Relaxed structures from a DFT study of Cr on In's site in In2O3 (Ia-3)

They can include metastable forms and reference structures, such as a clean host or a free molecule. Learned potentials proposed many of the starting structures, and made any amorphous part.

A periodic cell (CrIn63O96, net moment 3 μB), relaxed in DD-r2SCAN (23.2% exact exchange):
160
Lattice="-10.079 0 10.079 -10.079 0 -10.079 0 -10.079 -10.079" pbc="T T T"
In -10.457 -10.044 -17.66
O -8.915 -8.977 -16.681
O -11.733 -8.839 -16.31
In -10.115 -7.582 -15.495
In -7.57 -9.738 -15.118
O -13.556 -8.894 -14.003
O -11.182 -6.603 -13.953
O -8.986 -8.522 -13.94
O -6.231 -8.974 -13.558
In -9.739 -10.078 -12.6
In -12.6 -7.557 -12.602
In -7.56 -7.559 -12.598
In -10.421 -5.04 -12.608
O -11.267 -8.969 -11.636
O -8.89 -6.145 -11.638
O -14.011 -8.52 -11.266
O -6.134 -6.597 -11.256
O -11.185 -3.48 -11.269
O -8.519 -8.888 -11.183
O -3.938 -8.516 -11.243
O -11.636 -6.225 -11.196
In -10.077 -7.557 -10.422
In -12.599 -9.737 -10.079
In -7.551 -5.381 -10.078
In -12.598 -4.696 -10.081
In -2.543 -9.702 -10.043
In -15.12 -7.56 -9.736
In -5.005 -7.537 -9.701
In -10.08 -2.51 -9.737
O -16.677 -8.892 -8.968
O -6.568 -8.887 -8.971
O -13.558 -6.228 -8.974
O -8.52 -3.849 -8.973
O -11.643 -1.165 -8.976
O -11.184 -8.518 -8.89
O -8.962 -6.596 -8.892
O -3.387 -6.28 -8.886
O -14.009 -3.482 -8.891
O -1.193 -8.426 -8.838
O -13.931 -8.975 -8.517
O -16.307 -6.148 -8.519
O -6.205 -6.142 -8.515
O -11.266 -3.922 -8.522
O -8.902 -1.094 -8.521
O -3.8 -8.887 -8.425
In -5.36 -10.058 -7.55
In -17.643 -7.559 -7.556
In -12.6 -7.559 -7.558
In -7.556 -7.56 -7.561
Cr -2.521 -7.559 -7.558
In -14.777 -5.039 -7.559
In -9.736 -5.037 -7.561
In -12.597 -2.516 -7.558
In -7.56 -2.52 -7.558
In -4.663 -5.075 -7.536
O -1.241 -6.232 -6.692
O -8.892 -8.971 -6.598
O -11.268 -6.143 -6.6
O -16.312 -3.937 -6.596
O -6.218 -3.945 -6.596
O -13.934 -1.115 -6.602
O -3.848 -6.693 -6.279
O -16.237 -8.523 -6.225
O -6.155 -8.516 -6.224
O -14.015 -6.601 -6.227
O -8.975 -3.479 -6.229
O -11.186 -1.528 -6.231
O -11.641 -8.891 -6.143
O -18.631 -6.232 -6.145
O -8.522 -6.227 -6.149
O -13.56 -3.852 -6.147
O -3.477 -3.875 -6.141
O -6.6 -1.19 -6.144
In -10.079 -7.559 -5.381
In -15.122 -2.521 -5.38
In -5.04 -2.529 -5.38
In -2.498 -5.417 -5.074
In -12.608 -0.32 -5.06
In -7.561 -9.738 -5.036
In -12.6 -5.382 -5.038
In -17.648 -4.703 -5.043
In -7.559 -4.699 -5.04
In -15.122 -7.561 -4.695
In -5.019 -7.567 -4.719
In -10.084 -2.511 -4.703
O -13.563 -8.893 -3.921
O -11.188 -6.599 -3.851
O -16.681 -6.23 -3.934
O -6.588 -6.234 -3.944
O -1.558 -3.862 -3.945
O -11.637 -3.847 -3.936
O -16.226 -3.487 -3.851
O -14.013 -1.555 -3.854
O -8.524 -1.191 -3.932
O -8.977 -8.522 -3.846
O -6.147 -3.483 -3.848
O -3.936 -1.56 -3.848
O -6.225 -8.972 -3.484
O -13.932 -6.15 -3.481
O -3.848 -6.146 -3.511
O -18.968 -3.933 -3.482
O -8.892 -3.933 -3.486
O -11.275 -1.095 -3.491
In -9.744 -10.075 -2.51
In -12.599 -7.562 -2.515
In -7.56 -7.559 -2.519
In -15.46 -5.041 -2.517
In -10.421 -5.037 -2.52
In -5.376 -5.044 -2.528
In -17.637 -2.518 -2.521
In -12.6 -2.52 -2.519
In -7.562 -2.522 -2.517
In -2.521 -2.52 -2.519
In -14.778 -0.003 -2.518
In -4.699 0 -2.509
O -8.895 -6.147 -1.554
O -3.85 -3.935 -1.56
O -16.307 -1.107 -1.552
O -6.231 -1.107 -1.556
O -11.272 -8.972 -1.527
O -13.925 -3.945 -1.547
O -6.143 -6.597 -1.192
O -11.187 -3.484 -1.184
O -19.052 -1.556 -1.19
O -8.973 -1.553 -1.187
O -8.532 -8.884 -1.094
O -11.643 -6.225 -1.114
O -6.593 -3.852 -1.106
O -16.675 -3.849 -1.106
O -13.562 -1.193 -1.102
O -3.483 -1.178 -1.093
In -10.101 -7.551 -0.319
In -15.115 -2.529 -0.335
In -5.039 -2.518 -0.34
In -7.559 -5.381 -0.002
In -12.592 -4.72 0.022
In -17.641 -0.341 0.002
In -7.551 -0.336 0.005
In -10.077 -2.519 0.342
O -8.525 -3.855 1.108
O -11.639 -1.188 1.109
O -8.965 -6.603 1.186
O -14.013 -3.512 1.193
O -16.224 -1.561 1.191
O -6.136 -1.548 1.195
O -11.265 -3.925 1.564
O -8.887 -1.103 1.558
In -9.76 -5.061 2.513
In -12.602 -2.524 2.52
In -7.56 -2.52 2.521
In -15.463 -0.003 2.523
In -10.422 -0.001 2.521
O -13.934 -1.118 3.484
O -8.985 -3.492 3.846
O -11.19 -1.557 3.853
O -6.595 -1.185 3.933
In -12.602 -0.344 5.043
In -10.081 -2.522 5.381
O -8.527 -1.188 6.148
O -11.271 -1.105 6.601

A periodic cell (CrIn63O96, charge +2, net moment 1 μB), relaxed in r2SCAN:
160
Lattice="-10.1569 0 10.1569 -10.1569 0 -10.1569 0 -10.1569 -10.1569" pbc="T T T"
In -10.509 -10.12 -17.783
O -8.968 -9.033 -16.807
O -11.745 -8.94 -16.371
In -10.147 -7.605 -15.567
In -7.618 -9.816 -15.235
O -13.672 -8.951 -14.113
O -9.042 -8.593 -14.035
O -11.277 -6.641 -14.036
O -6.269 -9.033 -13.663
In -14.895 -10.154 -12.695
In -4.727 -10.12 -12.687
In -12.695 -7.613 -12.688
In -7.627 -7.611 -12.708
In -10.496 -5.076 -12.697
O -11.345 -9.039 -11.727
O -8.96 -6.196 -11.722
O -14.116 -8.587 -11.353
O -6.187 -6.647 -11.383
O -11.279 -3.486 -11.354
O -8.563 -8.958 -11.256
O -3.888 -8.612 -11.317
O -11.727 -6.257 -11.27
In -10.155 -7.618 -10.496
Cr -2.54 -9.922 -10.156
In -12.697 -9.818 -10.156
In -7.617 -5.423 -10.162
In -12.697 -4.718 -10.156
In -5.068 -7.597 -9.882
In -15.238 -7.618 -9.817
In -10.136 -2.549 -9.832
O -11.826 -1.048 -9.183
O -16.831 -8.958 -9.057
O -6.517 -8.968 -9.047
O -11.278 -8.587 -8.96
O -1.192 -8.612 -8.996
O -9.026 -6.658 -8.954
O -13.667 -6.257 -9.043
O -3.512 -6.344 -9.047
O -8.587 -3.887 -9.041
O -14.114 -3.486 -8.959
O -3.652 -9.365 -8.907
O -14.049 -9.039 -8.586
O -16.433 -6.196 -8.591
O -6.26 -6.207 -8.608
O -11.35 -3.884 -8.59
O -9.022 -1.125 -8.601
In -10.498 -10.154 -7.618
In -17.766 -7.611 -7.605
In -12.698 -7.613 -7.625
In -7.592 -7.614 -7.614
In -2.481 -7.576 -7.627
In -14.897 -5.076 -7.616
In -9.812 -5.074 -7.618
In -4.745 -5.087 -7.606
In -12.718 -2.521 -7.62
In -7.624 -2.541 -7.612
O -16.435 -3.96 -6.651
O -14.033 -1.07 -6.673
O -8.937 -9.038 -6.647
O -11.353 -6.178 -6.649
O -1.186 -6.176 -6.639
O -6.281 -3.966 -6.643
O -16.352 -8.593 -6.278
O -6.152 -8.607 -6.301
O -3.947 -6.683 -6.301
O -14.117 -6.641 -6.277
O -9.049 -3.504 -6.279
O -11.286 -1.546 -6.332
O -11.722 -8.951 -6.2
O -18.741 -6.272 -6.188
O -8.584 -6.281 -6.192
O -13.669 -3.861 -6.2
O -3.517 -3.889 -6.183
O -6.653 -1.2 -6.196
In -10.158 -7.617 -5.425
In -15.24 -2.539 -5.42
In -5.077 -2.534 -5.406
In -7.618 -9.819 -5.078
In -12.699 -5.415 -5.088
In -2.538 -5.415 -5.068
In -17.775 -4.732 -5.078
In -7.618 -4.734 -5.078
In -12.697 -0.326 -5.074
In -10.16 -2.534 -4.75
In -15.247 -7.605 -4.746
In -5.079 -7.617 -4.731
O -16.809 -6.272 -3.968
O -6.653 -6.281 -3.964
O -11.72 -3.889 -3.973
O -1.568 -3.861 -3.956
O -8.584 -1.2 -3.96
O -13.649 -8.94 -3.942
O -9.085 -8.607 -3.855
O -11.29 -6.683 -3.855
O -16.35 -3.504 -3.883
O -6.187 -3.504 -3.877
O -14.115 -1.564 -3.896
O -3.951 -1.546 -3.824
O -6.299 -9.038 -3.509
O -14.051 -6.176 -3.517
O -3.883 -6.178 -3.507
O -19.116 -3.96 -3.505
O -8.956 -3.966 -3.513
O -11.35 -1.121 -3.531
In -12.756 -7.576 -2.529
In -7.644 -7.614 -2.542
In -15.587 -5.062 -2.549
In -10.491 -5.087 -2.55
In -5.425 -5.074 -2.538
In -17.759 -2.544 -2.544
In -12.696 -2.547 -2.546
In -7.613 -2.541 -2.544
In -2.519 -2.521 -2.536
In -9.809 -0.004 -2.536
O -14.029 -3.976 -1.564
O -3.887 -3.884 -1.566
O -16.439 -1.102 -1.563
O -6.215 -1.125 -1.554
O -8.977 -6.207 -1.548
O -11.585 -9.365 -1.249
O -6.211 -6.658 -1.202
O -11.27 -3.541 -1.201
O -19.18 -1.584 -1.199
O -9.022 -1.572 -1.198
O -8.72 -8.968 -1.109
O -11.724 -6.344 -1.109
O -16.8 -3.879 -1.113
O -6.65 -3.887 -1.115
O -13.665 -1.207 -1.121
O -3.41 -1.048 -0.973
In -10.169 -7.597 -0.274
In -15.234 -2.541 -0.336
In -5.101 -2.549 -0.324
In -7.619 -5.423 0.006
In -12.697 -4.748 0
In -17.788 -0.342 0.003
In -7.605 -0.342 -0.002
In -10.16 -2.541 0.337
O -8.594 -3.88 1.114
O -11.729 -1.206 1.122
O -9.049 -6.647 1.227
O -14.124 -3.541 1.202
O -16.372 -1.572 1.199
O -6.214 -1.584 1.2
O -11.364 -3.976 1.565
O -8.954 -1.102 1.565
In -9.807 -5.062 2.55
In -12.698 -2.547 2.547
In -7.635 -2.544 2.545
In -15.584 -0.004 2.537
In -5.434 -0.046 2.529
O -14.044 -1.121 3.532
O -9.044 -3.504 3.884
O -11.279 -1.564 3.897
O -6.649 -1.205 3.964
In -12.697 -0.326 5.075
In -10.154 -2.539 5.421
O -8.588 -1.205 6.194
O -11.36 -1.07 6.674
In -9.802 -0.046 7.629

A periodic cell (CrIn63O96, charge +1, net moment 2 μB), relaxed in r2SCAN:
160
Lattice="-10.1569 0 10.1569 -10.1569 0 -10.1569 0 -10.1569 -10.1569" pbc="T T T"
O -8.958 -9.047 -16.802
O -11.729 -8.957 -16.355
In -10.158 -7.616 -15.577
In -7.611 -9.813 -15.236
O -13.665 -8.957 -14.115
O -9.027 -8.586 -14.038
O -11.271 -6.635 -14.035
O -6.23 -9.036 -13.676
In -9.809 -10.155 -12.696
In -12.695 -7.614 -12.691
In -7.611 -7.616 -12.696
In -10.496 -5.074 -12.691
O -11.349 -9.039 -11.708
O -8.958 -6.194 -11.724
O -3.953 -8.599 -11.398
O -6.19 -6.651 -11.357
O -11.279 -3.484 -11.371
O -8.583 -8.957 -11.274
O -14.116 -8.591 -11.345
O -11.723 -6.271 -11.267
In -10.16 -7.621 -10.487
In -12.697 -9.822 -10.158
In -2.54 -9.822 -10.155
In -7.618 -5.422 -10.156
In -12.702 -4.736 -10.158
In -15.24 -7.618 -9.812
In -5.077 -7.621 -9.826
In -10.156 -2.541 -9.811
O -16.803 -8.957 -9.035
O -6.654 -8.957 -9.039
O -1.121 -8.591 -8.968
O -9.047 -6.651 -8.956
O -13.667 -6.289 -9.034
O -3.514 -6.271 -9.046
O -8.586 -3.879 -9.04
O -14.119 -3.511 -8.962
O -11.726 -1.204 -9.038
O -11.283 -8.599 -8.915
O -14.04 -9.068 -8.577
O -3.887 -9.039 -8.605
O -16.436 -6.193 -8.585
O -6.279 -6.194 -8.589
O -11.355 -3.977 -8.585
O -8.947 -1.117 -8.59
In -5.428 -10.155 -7.617
In -15.564 -10.137 -7.59
In -17.784 -7.614 -7.621
In -12.719 -7.649 -7.601
In -7.626 -7.616 -7.617
In -2.542 -7.614 -7.622
In -14.896 -5.08 -7.62
In -9.815 -5.087 -7.612
In -4.741 -5.074 -7.622
In -12.697 -2.544 -7.614
In -7.602 -2.539 -7.62
In -10.5 -0.002 -7.618
O -14.045 -1.119 -6.651
O -9.007 -9.036 -6.637
O -11.355 -6.263 -6.645
O -1.205 -6.189 -6.646
O -16.437 -3.96 -6.647
O -6.265 -3.949 -6.636
O -16.361 -8.579 -6.277
O -6.21 -8.586 -6.275
O -14.118 -6.663 -6.274
O -3.966 -6.636 -6.278
O -9.034 -3.504 -6.279
O -11.276 -1.572 -6.274
O -18.75 -6.27 -6.194
O -8.592 -6.274 -6.189
O -13.666 -3.896 -6.193
O -3.515 -3.852 -6.191
O -6.582 -1.192 -6.192
O -11.822 -9.099 -6.076
In -10.16 -7.632 -5.409
In -15.239 -2.54 -5.421
In -5.056 -2.531 -5.39
In -7.626 -9.813 -5.077
In -12.697 -5.438 -5.078
In -2.54 -5.416 -5.078
In -17.782 -4.73 -5.078
In -7.612 -4.73 -5.078
In -12.697 -0.343 -5.078
In -15.234 -7.632 -4.746
In -5.079 -7.616 -4.736
In -10.155 -2.54 -4.735
O -13.571 -9.099 -4.08
O -16.802 -6.274 -3.967
O -6.644 -6.27 -3.962
O -11.728 -3.896 -3.963
O -1.565 -3.852 -3.965
O -8.574 -1.196 -3.969
O -9.032 -8.579 -3.879
O -11.276 -6.663 -3.882
O -16.36 -3.504 -3.877
O -6.175 -3.493 -3.868
O -14.118 -1.572 -3.882
O -3.862 -1.522 -3.949
O -6.278 -9.047 -3.511
O -14.039 -6.262 -3.511
O -3.875 -6.189 -3.51
O -8.956 -3.96 -3.509
O -19.129 -3.949 -3.52
O -11.348 -1.119 -3.505
In -9.83 -10.137 -2.566
In -12.675 -7.649 -2.555
In -2.545 -2.532 -2.56
In -4.71 -0.025 -2.563
In -7.61 -7.614 -2.535
In -15.579 -5.087 -2.544
In -10.498 -5.08 -2.536
In -5.42 -5.08 -2.535
In -17.792 -2.539 -2.536
In -12.697 -2.544 -2.542
In -7.618 -2.54 -2.534
In -14.894 -0.002 -2.538
O -11.354 -9.068 -1.579
O -8.958 -6.194 -1.571
O -14.039 -3.977 -1.571
O -3.879 -3.955 -1.58
O -16.447 -1.117 -1.566
O -6.262 -1.116 -1.581
O -6.191 -6.648 -1.196
O -11.275 -3.511 -1.194
O -19.233 -1.553 -1.218
O -9.038 -1.567 -1.193
O -8.591 -8.957 -1.121
O -11.727 -6.289 -1.122
O -16.808 -3.879 -1.116
O -6.647 -3.881 -1.114
O -13.668 -1.204 -1.118
O -3.495 -1.204 -1.133
In -10.154 -7.618 -0.344
In -15.238 -2.541 -0.345
In -5.08 -2.541 -0.345
In -7.618 -5.421 0
In -12.692 -4.736 0.002
In -17.775 -0.334 0
In -7.618 -0.343 0
In -10.157 -2.541 0.346
O -8.589 -3.881 1.115
O -11.742 -1.204 1.134
O -9.046 -6.648 1.197
O -14.115 -3.484 1.215
O -16.318 -1.553 1.219
O -6.199 -1.567 1.194
O -11.358 -3.955 1.581
O -8.975 -1.116 1.582
In -9.817 -5.08 2.536
In -7.619 -2.54 2.535
In -12.692 -2.532 2.561
In -10.527 -0.025 2.564
O -13.887 -0.948 3.708
O -9.062 -3.493 3.869
O -11.375 -1.522 3.95
O -6.663 -1.196 3.97
Cr -12.697 -0.314 5.079
In -10.181 -2.531 5.391
O -8.655 -1.192 6.193
O -11.507 -0.948 6.45

A periodic cell (CrIn63O96, net moment 3 μB), relaxed in r2SCAN:
160
Lattice="-10.1569 0 10.1569 -10.1569 0 -10.1569 0 -10.1569 -10.1569" pbc="T T T"
In -10.539 -10.12 -17.798
O -8.985 -9.046 -16.811
O -11.829 -8.906 -16.444
In -10.195 -7.642 -15.616
In -7.628 -9.813 -15.234
O -13.659 -8.964 -14.11
O -11.269 -6.655 -14.062
O -9.053 -8.587 -14.049
O -6.277 -9.042 -13.662
In -9.814 -10.156 -12.697
In -12.697 -7.615 -12.7
In -7.619 -7.618 -12.695
In -10.502 -5.078 -12.705
O -11.353 -9.036 -11.727
O -8.96 -6.194 -11.729
O -14.118 -8.585 -11.352
O -11.273 -3.506 -11.354
O -8.583 -8.959 -11.27
O -3.968 -8.581 -11.329
O -6.184 -6.649 -11.342
O -11.727 -6.272 -11.284
In -10.155 -7.616 -10.503
In -12.696 -9.811 -10.157
In -7.609 -5.423 -10.156
In -12.695 -4.732 -10.159
In -2.564 -9.775 -10.119
In -15.237 -7.619 -9.81
In -5.042 -7.594 -9.775
In -10.158 -2.53 -9.812
O -16.807 -8.962 -9.035
O -6.619 -8.956 -9.04
O -11.272 -8.583 -8.96
O -9.03 -6.648 -8.963
O -13.662 -6.275 -9.042
O -8.585 -3.881 -9.041
O -14.115 -3.508 -8.961
O -11.734 -1.173 -9.045
O -1.21 -8.486 -8.905
O -3.408 -6.33 -8.947
O -14.04 -9.043 -8.582
O -16.432 -6.197 -8.584
O -6.252 -6.19 -8.58
O -11.351 -3.95 -8.587
O -8.973 -1.104 -8.586
O -3.828 -8.949 -8.485
In -5.401 -10.134 -7.609
In -17.78 -7.618 -7.614
In -12.697 -7.618 -7.617
In -7.614 -7.618 -7.62
Cr -2.54 -7.618 -7.617
In -14.891 -5.078 -7.618
In -9.811 -5.076 -7.619
In -4.698 -5.115 -7.593
In -12.694 -2.535 -7.617
In -7.619 -2.539 -7.617
O -8.962 -9.039 -6.65
O -1.252 -6.287 -6.749
O -11.354 -6.193 -6.652
O -14.043 -1.125 -6.655
O -16.436 -3.966 -6.648
O -6.265 -3.974 -6.648
O -16.364 -8.587 -6.271
O -6.204 -8.58 -6.271
O -14.122 -6.653 -6.274
O -3.871 -6.75 -6.329
O -9.043 -3.504 -6.276
O -11.274 -1.539 -6.279
O -11.732 -8.961 -6.192
O -18.776 -6.279 -6.194
O -8.587 -6.274 -6.199
O -13.663 -3.883 -6.196
O -3.503 -3.906 -6.189
O -6.652 -1.198 -6.193
In -10.157 -7.617 -5.423
In -15.239 -2.54 -5.423
In -5.08 -2.549 -5.422
In -7.619 -9.813 -5.075
In -2.516 -5.46 -5.115
In -12.698 -5.425 -5.077
In -17.785 -4.739 -5.082
In -7.617 -4.735 -5.079
In -12.705 -0.322 -5.101
In -5.056 -7.626 -4.756
In -15.239 -7.62 -4.731
In -10.162 -2.53 -4.738
O -16.811 -6.277 -3.963
O -6.64 -6.281 -3.973
O -11.728 -3.878 -3.965
O -1.571 -3.893 -3.973
O -8.588 -1.199 -3.96
O -13.667 -8.964 -3.949
O -9.045 -8.587 -3.877
O -11.276 -6.651 -3.882
O -16.353 -3.512 -3.882
O -6.197 -3.509 -3.879
O -14.119 -1.568 -3.886
O -3.965 -1.573 -3.879
O -6.271 -9.039 -3.51
O -14.041 -6.2 -3.507
O -3.879 -6.195 -3.539
O -19.116 -3.961 -3.508
O -8.962 -3.962 -3.511
O -11.361 -1.105 -3.517
In -9.818 -10.153 -2.529
In -12.697 -7.621 -2.534
In -7.619 -7.618 -2.538
In -15.58 -5.08 -2.537
In -10.503 -5.076 -2.539
In -5.419 -5.083 -2.548
In -17.773 -2.537 -2.541
In -12.697 -2.539 -2.538
In -7.621 -2.542 -2.536
In -2.54 -2.539 -2.538
In -14.892 -0.003 -2.538
In -4.735 0 -2.529
O -8.966 -6.197 -1.567
O -14.033 -3.974 -1.56
O -3.881 -3.964 -1.574
O -16.432 -1.117 -1.566
O -6.278 -1.117 -1.569
O -11.358 -9.041 -1.538
O -6.192 -6.649 -1.2
O -11.275 -3.511 -1.191
O -19.197 -1.57 -1.198
O -9.041 -1.566 -1.195
O -8.597 -8.954 -1.104
O -11.735 -6.272 -1.124
O -16.806 -3.88 -1.117
O -6.645 -3.883 -1.117
O -13.666 -1.201 -1.112
O -3.509 -1.186 -1.103
In -10.181 -7.61 -0.321
In -15.232 -2.549 -0.339
In -5.078 -2.538 -0.343
In -7.618 -5.423 -0.002
In -12.689 -4.757 0.024
In -17.777 -0.344 0.002
In -7.609 -0.34 0.005
In -10.155 -2.539 0.346
O -8.59 -3.887 1.119
O -11.731 -1.196 1.119
O -9.033 -6.656 1.194
O -14.12 -3.54 1.202
O -16.351 -1.575 1.199
O -6.184 -1.561 1.203
O -11.351 -3.954 1.578
O -8.958 -1.113 1.571
In -9.836 -5.102 2.532
In -12.7 -2.544 2.54
In -7.619 -2.539 2.54
In -15.583 -0.003 2.542
In -10.504 -0.001 2.541
O -14.043 -1.128 3.51
O -9.053 -3.518 3.877
O -11.279 -1.571 3.884
O -6.647 -1.192 3.962
In -12.699 -0.347 5.082
In -10.159 -2.541 5.423
O -8.592 -1.196 6.197
O -11.356 -1.115 6.654
